Relaxed surfaces of MgCo4P12O36 (P1)

Miller indices refer to the conventional cell with roughly a = 8.5 Å, b = 8.6 Å, c = 8.7 Å, alpha = 91.1°, beta = 90.5°, gamma = 90.1°. A slab's termination, or an adsorbate's site, needn't be the most stable one. Unless it was free, the lattice is the bulk crystal's, which may come from another functional.

A (11-1) slab (12 Co, 3 Mg, 108 O and 36 P atoms, net moment 42 μB), relaxed in r2SCAN with the first 99 atoms held:
159
Lattice="11.9066 0 0 5.8998 10.3722 0 0 0 31.8763" pbc="T T F"
P 2.951 0.834 11.5
P 13.948 4.644 11.642
P 10.114 8.504 11.578
O 5.908 3.491 11.839
O 1.648 0.237 11.904
O 3.581 4.45 12.023
O 11.521 8.156 12.028
O 13.45 5.999 12.064
O 5.92 8.165 12.108
O 7.252 1.098 12.275
O 14.231 8.668 12.289
P 10.137 4.05 12.433
O 8.749 3.554 12.453
P 5.995 6.743 12.501
O 9.035 8.007 12.458
O 13.309 3.568 12.62
O 10.753 0.299 12.704
O 3.523 1.667 12.748
O 10.356 5.527 12.683
O 7.267 6.074 12.888
Mg 12.001 6.644 13.379
O 11.016 3.255 13.502
O 4.885 6.483 13.626
P 6.87 0.97 13.71
O 5.366 0.423 13.818
P 14.216 8.754 13.772
Co 8.868 6.56 13.859
P 12.498 3.58 13.994
P 16.68 10.238 14.13
P 4.038 1.217 14.19
O 15.689 8.977 14.341
O 13.517 10.073 14.311
O 12.497 4.993 14.534
O 13.556 7.596 14.48
O 7.065 2.123 14.623
O 10.625 7.417 14.685
O 3.087 0.237 14.794
O 12.958 2.459 14.821
O 6.084 9.925 14.765
O 10.04 0.981 15.01
O 4.382 2.443 14.97
P 4.726 5.764 15.032
O 3.295 5.345 15.144
O 5.805 4.77 15.236
O 7.818 7.58 15.185
O 9.07 5.038 15.253
Co 1.439 0.724 15.766
O 4.962 7.024 16.015
Co 5.942 2.944 16.083
Co 13.585 5.951 16.058
P 10.934 7.728 16.13
O 11.395 9.236 16.211
O 10.094 3.023 16.31
P 8.954 4.162 16.447
P 10.218 1.46 16.525
P 8.045 7.972 16.59
O 11.912 6.819 16.786
O 7.651 3.565 16.852
O 11.625 1.111 16.976
O 9.585 7.778 16.971
O 7.547 9.327 17.011
O 6.024 1.121 17.055
O 2.429 1.624 17.237
O 13.256 4.426 17.223
O 9.139 0.963 17.406
O 14.752 6.882 17.401
P 4.234 7.378 17.38
P 11.999 10.071 17.448
O 7.406 6.896 17.568
O 16.36 8.855 17.631
O 4.85 3.627 17.652
O 9.526 4.995 17.696
O 13.271 9.402 17.836
Mg 6.098 9.972 18.326
O 5.113 6.583 18.45
O 10.888 9.811 18.573
P 2.414 1.71 18.72
P 12.874 4.298 18.657
O 11.37 3.751 18.765
Co 14.872 9.888 18.806
P 6.595 6.908 18.942
P 4.877 3.194 19.078
P 10.042 4.545 19.137
O 3.887 1.933 19.289
O 13.621 3.029 19.259
O 1.753 0.552 19.428
O 6.594 8.321 19.482
O 10.729 0.373 19.633
O 13.069 5.451 19.57
O 6.188 2.881 19.713
O 9.091 3.565 19.742
O 7.055 5.787 19.769
O 10.386 5.771 19.917
O 4.137 4.31 19.957
P 10.73 9.092 19.979
O 7.922 0.536 20.132
O 9.298 8.673 20.091
O 11.809 8.098 20.183
O 15.074 8.366 20.201
O 11.436 3.343 6.192
O 7.06 8.101 7.289
P 11.951 3.097 7.514
O 8.077 4.913 7.591
O 10.496 7.295 7.732
O 13.35 2.853 7.913
O 15.17 9.181 7.94
O 10.897 3.1 8.658
P 6.642 7.944 8.674
O 5.068 7.558 8.824
P 8.126 5.337 8.988
P 10.562 6.945 9.135
P 15.738 8.521 9.127
Co 2.917 3.188 9.176
O 7.289 6.628 9.384
O 9.595 5.708 9.543
O 4.559 4.101 9.719
O 6.883 9.08 9.653
O 11.901 6.639 9.803
O 14.681 7.551 9.76
O 7.658 4.245 9.976
P 10.649 2.383 10.115
O 9.918 8.109 10.073
O 9.223 1.964 10.175
O 13.663 4.312 10.227
O 16.201 9.462 10.249
O 11.761 1.424 10.283
O 3.096 1.64 10.268
Co 13.217 7.601 10.812
Co 7.638 2.746 11.106
O 10.864 3.671 11.063
P 4.942 4.395 11.141
Co 5.862 9.91 11.108
O 5.376 5.91 11.268
O 10.002 10.082 11.422
Co 7.43 4.001 20.612
Co 11.96 6.338 20.843
P 11.122 0.868 21.049
Co 7.695 9.557 20.953
O 10.97 10.3 20.975
P 14.869 7.22 21.08
O 11.604 2.244 21.184
O 4.228 6.361 21.264
P 8.213 0.941 21.544
P 4.26 4.671 21.518
O 6.057 10.141 21.634
O 13.672 6.863 21.844
O 9.728 0.714 21.91
O 7.738 2.359 21.913
O 5.689 4.405 21.989
O 3.117 4.307 22.326
P 4.362 0.285 22.372
O 8.882 10.075 22.393
O 4.516 1.76 22.49
O 13.414 10.307 22.534
Mg 6.094 2.708 23.035
O 11.137 9.897 23.441
P 12.634 10.348 23.989
O 6.632 1.429 24.367
O 13.148 9.313 24.861

A (1-10) slab (8 Co, 2 Mg, 72 O and 24 P atoms, net moment 28 μB), relaxed in r2SCAN with the first 51 atoms held:
106
Lattice="8.6086 0 0 0.2416 11.9234 0 0 0 28.372" pbc="T T F"
O 0.679 2.209 11.478
O 3.332 3.272 11.566
P 8.106 3.146 11.946
O 5.955 7.867 11.851
O 7.717 9.606 11.966
O 8.648 11.873 12.014
P 2.824 9.303 12.113
O 3.998 10.221 12.118
O 8.685 4.51 12.237
P 7.254 11.137 12.195
O 8.293 7.236 12.487
O 4.334 1.177 12.556
P 2.758 6.432 12.699
P 7.231 8.292 12.711
O 4.162 5.71 12.813
P 3.784 2.522 12.895
O 3.24 7.948 12.86
O 1.682 9.863 13.113
O 7.68 2.441 13.306
O 4.986 3.448 13.389
O 6.864 11.299 13.63
O 6.431 5.425 13.812
O 1.859 6.005 13.793
O 2.646 2.599 13.859
P 5.03 4.952 13.948
Co 8.48 5.693 13.986
O 6.83 8.572 14.102
O 2.627 11.732 14.544
P 1.845 10.469 14.579
P 8.076 2.654 14.84
O 8.565 4.03 15.049
O 0.34 1.534 15.336
O 4.324 4.976 15.259
O 2.623 9.276 15.279
Co 6.854 10.215 15.256
O 0.499 10.561 15.255
Co 2.506 1.537 15.518
O 6.641 2.477 15.498
O 8.66 6.779 15.577
O 4.94 10.142 15.609
O 4.433 7.633 15.822
O 4.473 1.316 15.884
P 4.016 9.045 16.011
O 6.717 0.099 16.328
P 5.872 1.352 16.327
Mg 0.13 0.099 16.799
O 2.138 3.04 16.765
P 0.837 6.722 16.84
O 2.227 6.228 16.902
O 7.166 9.134 16.934
Co 4.279 5.976 16.961
O 1.179 3.957 7.143
O 8.339 9.803 8.127
P 1.411 4.475 8.482
O 2.149 5.825 8.607
P 8.056 8.716 9.023
O 2.337 3.396 9.343
O 0.12 4.611 9.384
O 8.546 0.674 9.549
O 4.765 4.012 9.545
Co 6.699 4.174 9.514
O 0.326 7.639 9.522
O 6.585 8.526 9.489
Co 2.529 7.337 9.646
O 4.06 1.584 9.821
O 4.483 7.309 9.898
P 3.704 3.033 9.995
O 6.742 6.114 10.25
P 5.866 7.321 10.374
P 0.636 0.699 10.824
O 2.204 8.96 10.791
Mg 0.188 5.979 10.874
O 2.027 0.165 11.006
Co 3.99 0.048 11.082
O 6.917 3.057 11.054
O 6.253 11.465 11.142
O 2.188 6.228 11.312
O 6.203 5.525 17.128
O 2.106 0.328 17.371
O 0.835 8.199 17.419
O 3.555 9.297 17.498
O 5.847 1.968 17.785
O 8.607 5.869 17.889
P 2.988 3.174 17.966
P 8.243 9.079 18.035
O 7.636 3.679 18.088
O 0.265 10.506 18.112
O 3.865 4.3 18.262
P 7.172 5.256 18.263
O 8.179 1.305 18.375
O 4.386 7.143 18.456
P 2.551 0.398 18.815
P 7.109 2.356 18.765
P 3.838 8.507 18.885
O 2.954 2.047 19.005
O 4.195 11.703 18.991
O 7.785 8.563 19.329
O 5.082 9.387 19.403
O 6.785 5.539 19.64
Co 8.422 11.639 19.62
O 6.585 11.315 19.699
O 2.678 8.591 19.758
O 1.531 0.089 19.858
P 5.182 10.829 20.068
O 6.697 2.373 20.154
O 4.688 10.977 21.42

A (310) slab (16 Co, 4 Mg, 144 O and 48 P atoms, net moment 52 μB), relaxed in r2SCAN with the first 123 atoms held:
212
Lattice="8.6086 0 0 0.5291 26.7175 0 0 0 29.0148" pbc="T T F"
O 6.732 1.44 11.436
O 2.089 14.587 11.477
Mg 8.882 21.315 11.458
O 3.091 2.028 11.569
Co 4.037 8.062 11.607
O 4.083 6.092 11.726
O 1.585 17.05 11.709
P 2.726 15.905 11.755
P 1.747 18.632 11.835
P 7.865 2.309 11.853
P 2.853 23.157 11.923
O 6.02 8.004 11.975
O 8.358 8.951 12.076
O 0.401 19.276 12.059
O 4.745 3.732 12.239
O 0.291 12.63 12.172
Co 2.457 12.794 12.251
O 4.527 26.485 12.269
Co 6.756 19.12 12.368
O 0.438 1.467 12.476
O 8.324 5.476 12.473
O 4.424 13.02 12.614
O 4.842 19.401 12.593
O 4.257 22.931 12.618
P 3.543 2.872 12.84
P 6.963 8.779 12.814
P 5.823 13.431 12.783
O 1.954 23.938 12.8
O 5.857 15.02 12.916
P 7.133 15.98 12.927
O 8.755 25.879 12.919
O 7.438 3.201 13.099
O 2.404 3.766 13.209
O 2.525 18.714 13.216
Co 8.575 23.969 13.165
O 6.573 10.131 13.321
O 2.336 11.142 13.349
O 3.142 15.956 13.301
O 6.732 17.346 13.309
O 6.526 23.692 13.325
O 8.78 21.873 13.427
P 0.403 0.261 13.542
P 7.835 4.665 13.605
O 3.707 8.295 13.596
O 8.195 15.301 13.767
P 3.919 19.262 13.754
P 5.125 23.599 13.808
O 4.093 1.959 13.885
O 6.668 12.864 13.901
O 1.793 0.092 14.011
O 6.399 5.171 14.061
O 1.897 6.556 14.134
O 7.427 7.881 14.075
Mg 8.689 13.284 14.114
O 2.099 13.797 14.106
O 7.068 20.126 14.092
O 3.427 20.714 14.225
Co 3.845 0.031 14.263
P 2.533 7.874 14.412
O 1.392 9.019 14.366
O 4.419 24.778 14.382
P 1.555 10.6 14.491
P 8.201 20.995 14.51
P 2.661 15.125 14.58
O 6.356 26.69 14.632
O 8.165 0.92 14.733
O 8.817 11.244 14.716
O 0.099 4.599 14.828
Co 2.264 4.763 14.908
O 4.335 18.453 14.926
O 5.081 22.418 14.895
Co 6.563 11.089 15.024
O 0.774 20.153 15.133
O 8.66 24.162 15.13
O 4.65 11.37 15.25
O 4.232 4.989 15.27
O 4.065 14.899 15.275
P 5.63 5.4 15.439
P 6.77 0.748 15.471
O 1.761 15.907 15.456
P 3.879 21.558 15.496
O 5.664 6.989 15.573
P 6.941 7.948 15.584
O 8.562 17.847 15.575
Co 8.382 15.937 15.822
O 7.775 21.887 15.755
O 2.332 10.683 15.872
O 2.741 22.452 15.865
O 6.381 2.1 15.978
O 2.143 3.111 16.006
O 2.949 7.924 15.958
O 6.539 9.315 15.965
O 6.333 15.66 15.982
O 8.588 13.841 16.083
P 0.739 18.947 16.199
O 3.515 0.263 16.252
P 8.171 23.351 16.261
O 8.002 7.27 16.423
P 3.726 11.231 16.41
P 4.932 15.567 16.465
O 4.429 20.645 16.542
O 6.476 4.832 16.557
O 6.875 12.094 16.749
O 2.129 18.778 16.668
O 6.736 23.857 16.717
O 7.763 26.567 16.731
Mg 8.497 5.252 16.771
O 1.907 5.765 16.762
O 2.233 25.242 16.791
O 3.235 12.682 16.882
Co 4.181 18.717 16.92
O 1.199 0.987 17.022
O 4.227 16.746 17.039
P 1.362 2.569 17.148
P 2.87 26.56 17.068
P 2.468 7.094 17.236
P 8.008 12.964 17.166
O 6.164 18.659 17.288
O 8.624 3.213 17.373
O 8.502 19.606 17.389
O 9.044 23.285 17.485
O 4.889 14.386 17.552
Co 2.601 23.449 17.564
O 8.744 21.174 6.99
O 1.78 0.582 8.049
O 7.805 10.825 8.02
P 8.361 21.416 8.355
O 4.235 24.535 8.385
O 6.88 20.835 8.734
O 8.088 23.012 8.654
O 2.623 22.561 8.781
O 1.787 24.95 9.05
P 3.08 23.99 9.076
O 6.305 16.213 9.218
P 1.778 26.576 9.187
P 7.625 10.189 9.352
O 8.529 17.104 9.36
O 6.443 9.292 9.474
O 0.625 20.936 9.528
O 8.453 0.172 9.694
O 0.39 9.372 9.711
O 8.511 13.434 9.743
Co 2.695 20.906 9.719
O 6.995 25.025 9.732
O 4.653 20.729 9.873
P 7.417 23.625 9.942
Co 6.568 0.152 10.036
O 4.632 0.641 9.994
P 6.042 21.192 10.023
P 7.28 16.889 10.147
O 6.063 22.786 10.064
O 8.673 6.985 10.365
O 2.199 0.014 10.525
O 6.104 4.956 10.489
Co 8.035 5.181 10.609
O 7.622 11.19 10.582
O 2.506 19.217 10.684
O 3.347 23.967 10.683
O 8.416 3.25 10.81
P 0.621 8.3 10.836
O 6.718 18.179 10.79
P 8.034 12.712 10.902
O 3.887 16.358 10.991
P 3.575 0.55 11.061
P 4.739 4.891 11.115
O 8.305 23.308 11.134
O 2.072 8.342 11.215
O 6.856 20.801 11.257
O 6.584 13.205 11.419
O 7.606 15.939 11.425
O 2.292 21.812 11.489
O 4.126 10.312 17.513
O 0.69 11.754 17.516
Co 6.104 2.979 17.605
P 7.043 19.644 17.927
O 3.843 7.004 17.984
O 1.452 7.908 18.007
O 4.598 23.599 17.994
P 5.987 24.095 18.145
P 3.678 13.554 18.198
O 5.968 25.699 18.201
P 7.249 26.663 18.247
O 4.52 3.62 18.26
Co 8.056 8.079 18.313
O 2.185 2.675 18.488
O 7.897 13.554 18.508
O 6.283 1.327 18.595
O 2.558 14.379 18.623
O 3.254 26.527 18.621
O 6.214 7.512 18.703
P 0.725 10.874 18.728
O 8.207 9.943 18.959
O 6.828 20.587 18.999
O 8.32 26.054 19.076
P 4.791 7.534 19.223
O 4.303 12.55 19.165
O 6.881 23.581 19.223
P 3.443 3.266 19.308
Mg 8.752 24.205 19.275
O 2.127 24.326 19.34
Co 3.942 10.697 19.367
O 1.922 10.864 19.575
O 2.827 4.679 19.703
O 4.325 8.857 19.758
P 2.928 25.56 19.879
O 4.601 6.389 20.247
O 3.815 2.38 20.396
O 4.219 25.196 20.548
O 2.105 6.855 20.598
P 3.119 5.808 20.841
O 2.12 26.306 20.91
O 3.412 5.225 22.155
